Relaxed surfaces of ScB2 (P6/mmm)

Miller indices refer to the conventional cell with roughly a = 3.1 Å, c = 3.5 Å. A slab's termination, or an adsorbate's site, needn't be the most stable one. Unless it was free, the lattice is the bulk crystal's, which may come from another functional.

A (10-11) slab with Sc2 beyond the crystal's formula (B20Sc12), relaxed in r2SCAN:
32
Lattice="3.1422 0 0 0 8.9085 0 0 0 26.39" pbc="T T F"
B 1.571 1.043 7.693
Sc 0 2.861 7.846
Sc 1.571 7.491 7.798
B 0 0.419 8.17
B 0 8.066 9.571
B 1.571 3.557 9.71
Sc 0 5.551 9.901
Sc 1.571 1.115 10.045
B 1.571 7.501 10.264
B 0 3.069 10.359
B 1.571 6.409 11.709
B 0 1.95 11.803
Sc 1.571 3.913 12.122
Sc 0 8.373 12.121
B 0 5.883 12.434
B 1.571 1.405 12.513
B 0 4.775 13.877
B 1.571 0.297 13.956
Sc 0 2.266 14.268
Sc 1.571 6.715 14.269
B 1.571 4.23 14.587
B 0 8.678 14.681
B 1.571 3.11 16.031
B 0 7.587 16.126
Sc 0 5.064 16.345
Sc 1.571 0.628 16.488
B 0 2.623 16.68
B 1.571 7.022 16.819
B 1.571 5.76 18.22
Sc 1.571 3.319 18.544
Sc 0 7.597 18.592
B 0 5.136 18.697

A (10-11) slab with Sc2 beyond the crystal's formula (B12Sc8), relaxed in r2SCAN:
20
Lattice="3.1422 0 0 1.5711 4.4543 0 0 0 29.9806" pbc="T T F"
Sc 3.142 0.462 7.57
B 1.571 0.756 9.286
Sc 3.142 2.816 9.595
B 3.142 0.271 9.98
B 1.571 3.615 11.399
Sc 1.571 1.134 11.767
B 3.142 3.072 12.109
B 3.142 1.968 13.557
Sc 1.571 3.917 13.916
B 1.571 1.416 14.272
B 1.571 0.309 15.709
Sc 3.142 2.262 16.065
B 1.571 4.212 16.424
B 1.571 3.107 17.872
Sc 1.571 0.591 18.214
B 3.142 2.564 18.581
B 3.142 1.454 20
Sc 1.571 3.364 20.385
B 1.571 0.969 20.695
Sc 3.142 1.263 22.411

A (10-11) slab with B2 beyond the crystal's formula (B22Sc10), relaxed in r2SCAN:
32
Lattice="4.7232 0 0 -2.0905 5.9266 0 0 0 27.1081" pbc="T T F"
B 3.223 1.148 8.222
B 2.907 2.611 8.927
B 1.796 5.718 8.935
Sc 0.607 1.856 9.227
Sc -0.477 4.846 9.183
B 1.875 3.998 9.514
B 2.863 1.008 9.833
B 0.816 3.623 11.003
B 1.827 0.642 11.093
Sc 3.185 2.823 11.393
Sc 2.154 5.721 11.4
B 0.792 1.958 11.755
B -0.227 4.904 11.752
B -0.238 1.587 13.203
B -1.277 4.542 13.193
Sc 2.13 0.751 13.554
Sc 1.085 3.715 13.554
B 3.446 2.888 13.916
B 2.407 5.842 13.905
B 2.397 2.526 15.356
B 1.377 5.472 15.353
Sc 0.015 1.708 15.708
Sc -1.015 4.606 15.716
B 2.432 0.861 16.015
B 1.353 3.806 16.105
B 1.396 0.494 17.275
B 0.294 3.431 17.594
Sc 2.646 2.583 17.925
Sc 1.562 5.573 17.881
B 0.373 1.711 18.173
B -0.738 4.818 18.181
B 1.036 0.355 18.886

A (10-11) slab with B4 beyond the crystal's formula (B14Sc5), relaxed in r2SCAN:
19
Lattice="3.1422 0 0 1.5711 4.4543 0 0 0 28.5443" pbc="T T F"
B 2.532 3.064 8.521
B 4.083 3.064 8.521
Sc 1.737 1.087 9.88
B 1.737 3.728 9.892
B 3.308 3.019 10.283
B 3.308 1.911 11.747
Sc 1.737 3.909 12.164
B 1.737 1.396 12.459
B 1.737 0.3 13.905
Sc 3.308 2.258 14.272
B 1.737 4.217 14.639
B 1.737 3.121 16.085
Sc 1.737 0.608 16.381
B 3.308 2.605 16.798
B 3.308 1.498 18.262
B 1.737 0.789 18.652
Sc 1.737 3.43 18.664
B 0.941 1.453 20.023
B 2.532 1.453 20.023

A (10-11) slab with Sc4 beyond the crystal's formula (B20Sc14), relaxed in r2SCAN:
34
Lattice="3.1422 0 0 0 8.9085 0 0 0 29.9806" pbc="T T F"
Sc 0 0.345 7.59
B 1.571 0.917 9.309
Sc 1.571 7.377 9.518
Sc 0 2.883 9.724
B 0 0.36 9.983
B 0 8.069 11.36
B 1.571 3.549 11.475
Sc 1.571 1.128 11.784
Sc 0 5.567 11.758
B 1.571 7.52 12.067
B 0 3.062 12.156
B 1.571 6.419 13.522
B 0 1.955 13.588
Sc 1.571 3.926 13.917
Sc 0 8.363 13.917
B 0 5.871 14.245
B 1.571 1.408 14.29
B 1.571 0.308 15.736
B 0 4.771 15.691
Sc 0 2.253 16.064
Sc 1.571 6.725 16.063
B 1.571 4.225 16.393
B 0 8.668 16.458
B 1.571 3.117 17.825
B 0 7.568 17.914
Sc 1.571 0.612 18.223
Sc 0 5.052 18.197
B 0 2.63 18.506
B 1.571 7.019 18.621
B 1.571 5.82 19.998
Sc 1.571 3.296 20.257
Sc 0 7.711 20.462
B 0 5.263 20.672
Sc 1.571 5.835 22.391
